Relaxed structures from a DFT study of CoCp(CO)2 adsorbed on fluorinated β-Ga2O3(010), with 2.9 terminal F and 8.7 bridging F per nm²

They can include metastable forms and reference structures, such as a clean host or a free molecule. Learned potentials proposed many of the starting structures, and made any amorphous part.

A slab (C7CoF32Ga48H5O58), relaxed in r2SCAN+rVV10 with the first 48 atoms held:
151
Lattice="11.595 0 0 -2.9132 11.8541 0 0 0 31" pbc="T T F"
F 0.421 1.846 5.002
F 6.207 1.847 5.006
F 2.45 10.017 5.001
F 8.243 10.016 5
F 1.438 5.93 5.186
F 7.235 5.929 5.186
F 4.337 5.929 5.371
F 10.134 5.93 5.371
Ga 0.072 5.023 6.224
Ga 5.868 5.022 6.224
Ga 2.802 6.839 6.224
Ga 8.6 6.838 6.224
F 1.545 0.019 6.572
F 7.342 0.02 6.572
Ga 1.179 1.976 6.566
Ga 6.975 1.976 6.567
O 1.456 3.825 6.609
F 4.438 3.794 6.647
O 7.253 3.825 6.608
F 10.237 3.793 6.646
O 1.418 8.035 6.608
O 7.216 8.034 6.609
F -1.565 8.067 6.646
F 4.232 8.066 6.645
Ga 1.692 9.885 6.566
Ga 7.489 9.884 6.566
F 1.327 11.842 6.574
F 7.125 11.844 6.573
O 0.003 5.939 7.832
O 2.871 5.923 7.832
O 5.801 5.938 7.832
O 8.669 5.922 7.832
O 2.711 2.022 7.922
O 8.508 2.022 7.923
Ga 2.882 4.02 7.894
Ga 8.68 4.019 7.893
Ga -0.009 7.841 7.893
Ga 5.79 7.84 7.894
O 0.161 9.838 7.921
O 5.959 9.839 7.92
Ga 4.268 1.071 8.055
Ga 10.066 1.071 8.054
O 0.104 1.823 8.086
O 5.9 1.823 8.087
O 2.77 10.037 8.085
O 8.567 10.038 8.085
Ga -1.396 10.79 8.053
Ga 4.402 10.79 8.053
Ga -0.045 4.85 9.32
Ga 5.765 4.839 9.301
Ga 2.915 7.017 9.321
Ga 8.704 7.015 9.316
O 4.154 3.968 9.371
O 9.954 3.955 9.378
O -1.282 7.888 9.375
O 4.521 7.892 9.394
O 7.331 3.831 9.47
O 1.536 3.861 9.465
O 1.341 8.017 9.466
O 7.13 8.009 9.474
O 4.259 0.065 9.587
O 10.065 0.054 9.579
Ga 7.143 1.835 9.57
Ga 1.342 1.86 9.557
Ga 1.544 10.009 9.566
Ga 7.323 9.995 9.557
O -1.395 11.804 9.583
O 4.404 11.777 9.619
O 5.852 5.859 10.839
O 8.612 5.965 10.839
Ga 8.78 4.048 10.898
Ga 2.961 4.098 10.874
O 0.072 5.874 10.855
O 2.833 6.022 10.881
Ga -0.095 7.789 10.884
Ga 5.683 7.777 10.932
O 2.774 2.094 10.974
O 8.59 2.061 10.99
O 0.083 9.777 10.98
O 5.879 9.775 10.996
Ga 4.351 1.096 11.124
Ga 10.168 1.079 11.112
O 5.984 1.928 11.097
O 0.162 1.987 11.072
O 2.708 9.902 11.086
O 8.504 9.892 11.068
Ga -1.49 10.778 11.12
Ga 4.311 10.789 11.211
O 4.187 4.069 12.337
Ga 5.842 4.755 12.298
O 10.01 4.151 12.4
Ga 0.051 4.892 12.401
Ga 8.636 6.968 12.363
Ga 2.866 7.067 12.401
O -1.332 7.719 12.366
Ga 1.441 1.925 12.545
O 1.595 3.926 12.527
O 7.427 3.885 12.497
O 4.523 7.751 12.491
O 1.261 7.947 12.518
O 7.094 7.924 12.508
Ga 7.217 9.952 12.536
O 1.449 0.027 12.599
O 4.277 0.022 12.61
O 10.144 0 12.6
Ga 7.24 1.853 12.608
Ga 1.425 9.975 12.563
O 4.337 11.806 12.771
O 8.683 2.119 13.846
F -0.105 2.152 13.829
F 5.671 2.217 13.759
F 5.795 5.809 13.772
F 2.906 9.71 13.768
F 8.81 9.712 13.765
O -0.007 9.755 13.841
O 2.841 2.139 13.863
Ga 3.108 3.983 13.855
Ga 8.897 3.961 13.886
F 0.094 5.945 13.908
F 2.781 5.945 13.856
F 8.526 5.941 13.884
Ga -0.242 7.91 13.865
O 5.863 9.733 13.853
Ga 5.745 7.866 13.99
Ga 4.214 0.945 14.224
Ga 10.075 0.913 14.203
Ga -1.379 10.97 14.205
Ga 4.401 10.837 14.43
F 5.574 0.141 15.128
F -2.884 11.829 15.074
F 2.802 0.027 15.27
F 8.884 0.045 15.312
F -1.01 7.752 15.444
F 3.718 4.212 15.489
F 9.438 4.2 15.539
H 8.433 8.525 15.451
F 4.193 10.115 16.037
O 6.416 4.431 16.137
C 6.183 5.542 16.153
O 3.138 7.4 16.292
C 4.276 7.385 16.277
C 7.815 8.337 16.31
Co 6.021 7.282 16.369
H 6.422 10.084 16.389
C 6.778 9.164 16.819
H 8.611 6.383 17.005
C 7.924 7.205 17.159
C 6.262 8.55 18.003
C 6.964 7.344 18.222
H 5.438 8.932 18.587
H 6.795 6.635 19.017

A slab (C7CoF32Ga48H5O58), relaxed in r2SCAN+rVV10 with the first 48 atoms held:
151
Lattice="11.595 0 0 -2.9132 11.8541 0 0 0 31" pbc="T T F"
F 0.421 1.846 5.002
F 6.207 1.847 5.006
F 2.45 10.017 5.001
F 8.243 10.016 5
F 1.438 5.93 5.186
F 7.235 5.929 5.186
F 4.337 5.929 5.371
F 10.134 5.93 5.371
Ga 0.072 5.023 6.224
Ga 5.868 5.022 6.224
Ga 2.802 6.839 6.224
Ga 8.6 6.838 6.224
F 1.545 0.019 6.572
F 7.342 0.02 6.572
Ga 1.179 1.976 6.566
Ga 6.975 1.976 6.567
O 1.456 3.825 6.609
F 4.438 3.794 6.647
O 7.253 3.825 6.608
F 10.237 3.793 6.646
O 1.418 8.035 6.608
O 7.216 8.034 6.609
F -1.565 8.067 6.646
F 4.232 8.066 6.645
Ga 1.692 9.885 6.566
Ga 7.489 9.884 6.566
F 1.327 11.842 6.574
F 7.125 11.844 6.573
O 0.003 5.939 7.832
O 2.871 5.923 7.832
O 5.801 5.938 7.832
O 8.669 5.922 7.832
O 2.711 2.022 7.922
O 8.508 2.022 7.923
Ga 2.882 4.02 7.894
Ga 8.68 4.019 7.893
Ga -0.009 7.841 7.893
Ga 5.79 7.84 7.894
O 0.161 9.838 7.921
O 5.959 9.839 7.92
Ga 4.268 1.071 8.055
Ga 10.066 1.071 8.054
O 0.104 1.823 8.086
O 5.9 1.823 8.087
O 2.77 10.037 8.085
O 8.567 10.038 8.085
Ga -1.396 10.79 8.053
Ga 4.402 10.79 8.053
Ga -0.045 4.85 9.32
Ga 5.764 4.839 9.301
Ga 2.914 7.017 9.321
Ga 8.703 7.016 9.316
O 4.154 3.968 9.372
O 9.954 3.955 9.378
O -1.282 7.888 9.374
O 4.521 7.892 9.393
O 7.33 3.831 9.47
O 1.536 3.861 9.465
O 1.34 8.017 9.466
O 7.13 8.009 9.474
O 4.259 0.065 9.587
O 10.065 0.054 9.579
Ga 7.142 1.835 9.57
Ga 1.342 1.86 9.557
Ga 1.543 10.009 9.566
Ga 7.323 9.995 9.557
O -1.396 11.804 9.583
O 4.404 11.777 9.619
O 5.851 5.859 10.84
O 8.611 5.965 10.839
Ga 8.779 4.049 10.898
Ga 2.96 4.098 10.873
O 0.071 5.874 10.856
O 2.832 6.022 10.881
Ga -0.096 7.789 10.884
Ga 5.682 7.778 10.932
O 2.774 2.094 10.975
O 8.589 2.062 10.99
O 0.082 9.778 10.98
O 5.878 9.776 10.995
Ga 4.35 1.096 11.124
Ga 10.167 1.079 11.112
O 5.983 1.928 11.096
O 0.161 1.987 11.071
O 2.707 9.902 11.086
O 8.503 9.892 11.068
Ga -1.491 10.778 11.12
Ga 4.31 10.79 11.211
O 4.186 4.07 12.337
Ga 5.841 4.757 12.299
O 10.009 4.152 12.4
Ga 0.05 4.893 12.401
Ga 8.634 6.969 12.363
Ga 2.864 7.068 12.4
O -1.333 7.72 12.365
Ga 1.44 1.926 12.545
O 1.594 3.927 12.527
O 7.426 3.886 12.497
O 4.521 7.752 12.49
O 1.26 7.947 12.518
O 7.093 7.925 12.508
Ga 7.215 9.953 12.536
O 1.448 0.028 12.599
O 4.276 0.023 12.61
O 10.143 0 12.599
Ga 7.238 1.854 12.608
Ga 1.424 9.976 12.563
O 4.335 11.807 12.771
O 8.682 2.12 13.845
F -0.106 2.152 13.828
F 5.67 2.218 13.758
F 5.793 5.81 13.773
F 2.904 9.711 13.767
F 8.809 9.712 13.766
O -0.009 9.755 13.841
O 2.839 2.14 13.863
Ga 3.107 3.984 13.855
Ga 8.896 3.962 13.885
F 0.092 5.946 13.908
F 2.779 5.945 13.856
F 8.524 5.941 13.883
Ga -0.245 7.911 13.865
O 5.861 9.734 13.853
Ga 5.744 7.868 13.99
Ga 4.212 0.946 14.224
Ga 10.074 0.913 14.202
Ga -1.38 10.971 14.205
Ga 4.399 10.839 14.429
F 5.571 0.142 15.128
F -2.887 11.83 15.074
F 2.799 0.028 15.27
F 8.881 0.046 15.312
F -1.018 7.754 15.442
F 3.719 4.213 15.488
F 9.438 4.2 15.539
H 8.427 8.543 15.464
F 4.188 10.118 16.037
O 6.417 4.44 16.139
C 6.182 5.552 16.155
O 3.132 7.403 16.285
C 4.27 7.39 16.273
C 7.806 8.353 16.32
Co 6.015 7.29 16.37
H 6.407 10.095 16.394
C 6.763 9.176 16.825
H 8.605 6.401 17.02
C 7.915 7.221 17.17
C 6.243 8.56 18.005
C 6.948 7.356 18.229
H 5.414 8.94 18.583
H 6.776 6.647 19.023

A slab (C7CoF32Ga48H5O58), relaxed in r2SCAN+rVV10 with the first 48 atoms held:
151
Lattice="11.595 0 0 -2.9132 11.8541 0 0 0 31" pbc="T T F"
F 0.421 1.846 5.002
F 6.207 1.847 5.006
F 2.45 10.017 5.001
F 8.243 10.016 5
F 1.438 5.93 5.186
F 7.235 5.929 5.186
F 4.337 5.929 5.371
F 10.134 5.93 5.371
Ga 0.072 5.023 6.224
Ga 5.868 5.022 6.224
Ga 2.802 6.839 6.224
Ga 8.6 6.838 6.224
F 1.545 0.019 6.572
F 7.342 0.02 6.572
Ga 1.179 1.976 6.566
Ga 6.975 1.976 6.567
O 1.456 3.825 6.609
F 4.438 3.794 6.647
O 7.253 3.825 6.608
F 10.237 3.793 6.646
O 1.418 8.035 6.608
O 7.216 8.034 6.609
F -1.565 8.067 6.646
F 4.232 8.066 6.645
Ga 1.692 9.885 6.566
Ga 7.489 9.884 6.566
F 1.327 11.842 6.574
F 7.125 11.844 6.573
O 0.003 5.939 7.832
O 2.871 5.923 7.832
O 5.801 5.938 7.832
O 8.669 5.922 7.832
O 2.711 2.022 7.922
O 8.508 2.022 7.923
Ga 2.882 4.02 7.894
Ga 8.68 4.019 7.893
Ga -0.009 7.841 7.893
Ga 5.79 7.84 7.894
O 0.161 9.838 7.921
O 5.959 9.839 7.92
Ga 4.268 1.071 8.055
Ga 10.066 1.071 8.054
O 0.104 1.823 8.086
O 5.9 1.823 8.087
O 2.77 10.037 8.085
O 8.567 10.038 8.085
Ga -1.396 10.79 8.053
Ga 4.402 10.79 8.053
Ga -0.033 4.85 9.323
Ga 5.765 4.846 9.321
Ga 2.905 7.015 9.315
Ga 8.711 7.011 9.319
O 4.158 3.97 9.379
O 9.957 3.968 9.374
O -1.283 7.898 9.374
O 4.513 7.889 9.37
O 1.54 3.849 9.472
O 7.335 3.844 9.471
O 1.336 8.022 9.47
O 7.134 8.006 9.466
O 4.265 0.076 9.609
O 10.065 0.061 9.589
Ga 1.344 1.86 9.563
Ga 7.131 1.855 9.565
Ga 1.528 10.018 9.565
Ga 7.327 10.003 9.557
O -1.394 11.803 9.584
O 4.411 11.8 9.582
Ga 2.988 4.078 10.897
Ga 8.783 4.07 10.89
O 0.056 5.88 10.859
O 5.858 5.856 10.87
O 2.803 5.991 10.852
O 8.603 5.981 10.853
Ga -0.108 7.799 10.893
Ga 5.692 7.774 10.879
O 2.794 2.088 10.996
O 8.591 2.084 10.989
O 0.082 9.793 10.988
O 5.885 9.769 10.973
Ga 10.164 1.08 11.132
O 0.172 1.964 11.082
O 5.968 1.958 11.086
O 2.692 9.922 11.085
O 8.502 9.89 11.072
Ga -1.494 10.782 11.124
Ga 4.313 10.772 11.118
Ga 4.363 1.073 11.184
O 4.448 7.743 12.343
O 4.195 4.13 12.412
O 10.007 4.122 12.377
Ga 5.845 4.839 12.402
Ga 0.038 4.88 12.395
Ga 2.799 7.033 12.364
Ga 8.609 6.988 12.384
O -1.361 7.746 12.361
O 1.589 3.926 12.526
O 7.411 3.907 12.538
O 7.053 7.934 12.517
O 1.236 7.964 12.506
Ga 7.231 9.944 12.549
O 1.458 0.008 12.617
Ga 1.45 1.91 12.563
Ga 7.254 1.896 12.562
Ga 1.426 9.978 12.585
O 7.224 11.846 12.621
O 4.378 11.851 12.604
O 4.334 0.027 12.717
F -0.11 2.14 13.814
O 2.856 2.132 13.85
F 5.723 2.132 13.779
F 2.996 9.662 13.763
O 5.813 9.723 13.829
F 8.778 9.712 13.803
O 8.676 2.102 13.866
Ga 8.925 3.947 13.892
Ga 3.043 3.99 13.886
F 5.871 5.927 13.892
F 8.561 5.923 13.88
F 0.086 5.957 13.883
F 2.768 5.979 13.851
Ga -0.289 7.905 13.878
Ga 5.523 7.89 13.852
O -0.004 9.742 13.857
Ga 10.069 0.902 14.237
Ga -1.388 10.948 14.223
Ga 4.438 10.915 14.203
Ga 4.255 0.978 14.358
F -2.911 11.849 15.086
F 3.022 11.761 15.081
F 5.839 11.799 15.235
F -0.077 11.841 15.28
F 9.726 4.164 15.437
F -1.07 7.75 15.438
F 4.8 7.758 15.443
F 3.454 4.245 15.568
H 7.667 5.955 16.05
O 4.638 1.782 16.217
H 4.995 5.695 16.421
C 5.475 2.521 16.6
C 7.162 5.556 16.915
C 5.772 5.429 17.116
O 8.914 1.79 17.165
C 7.982 2.458 17.155
Co 6.644 3.547 17.245
C 7.81 5.022 18.07
H 8.878 4.938 18.196
C 5.556 4.855 18.421
H 4.591 4.622 18.841
C 6.811 4.623 19.02
H 6.995 4.185 19.987
